Trigonal Fr2KI3 from first principles

Fr2KI3 was derived from Fr2KI3 (P-3m1; itself a constructed crystal) by rearranging the K and Fr atoms into a pattern of space group P3m1.

Method
HSE06: hybrid DFT (VASP), gave the structure
r2SCAN: meta-GGA DFT (VASP), relaxed for itself

Computing times, on virtual CPUs of a shared Intel Xeon server
Method | k-points | One run
HSE06 (VASP) | 3×3×1 | 4.5 min on 12 CPUs
r2SCAN (VASP) | 6×6×1 | 6.8 min on 4 CPUs
MS2 (VASP) | 6×6×1 | 42 min on 2 CPUs
CAM-B3LYP (VASP) | 3×3×1 | 4.9 min on 12 CPUs
One run is the wall time to compute the 12-atom cell from scratch, at fixed geometry with those k-points, plus any analysis of its bands, orbitals and charges, which differs between methods. Semilocal runs correct the energies, forces and stresses of HSE06 (VASP) for a coarse k-mesh, and a single run's time leaves them out.

An atom moved by 0.8 Å as the cell relaxed, so its bonds may not be those that it was built with. Spin-orbit coupling is left out of the properties listed below, though the crystal holds I. The formation energy's elemental references include the I2 molecule. The HSE06 k-mesh is coarse, which can put its gap about 0.05 eV off.

Structure
The crystal is trigonal (P-3m1). Its primitive cell in POSCAR format:
Fr2KI3
1.0
5.4037 0 0
-2.7018 4.6797 0
0 0 26.9261
K Fr I
2 4 6
Direct
0 0 0.994
0.3333 0.6667 0.6727
0 0 0.5122
0.3333 0.6667 0.1545
0.6667 0.3333 0.3333
0.6667 0.3333 0.8333
0 0 0.2438
0 0 0.7438
0.3333 0.6667 0.4229
0.3333 0.6667 0.9228
0.6667 0.3333 0.0651
0.6667 0.3333 0.6015

Properties
Band gap (eV): HSE06 gives 4.50, r2SCAN gives 4.09
Formation energy (eV/atom): HSE06 gives −1.669, r2SCAN gives −1.815
Volume per atom (Å³): HSE06 gives 56.74, r2SCAN gives 55.94

In HSE06 the gap is direct in this ordered cell; the valence edge is mainly I p; the conduction edge is mainly I s and Fr s. CAM-B3LYP typically makes a semiconductor's gap 2.5 eV too wide. The hybrid CAM-B3LYP in the program VASP disagrees on the band gap, giving 7.10 eV.

Stability
At 0 K, the machine-learned potential PET-MAD-S 1.6+D3(BJ) finds no imaginary vibration in a supercell of 48 atoms.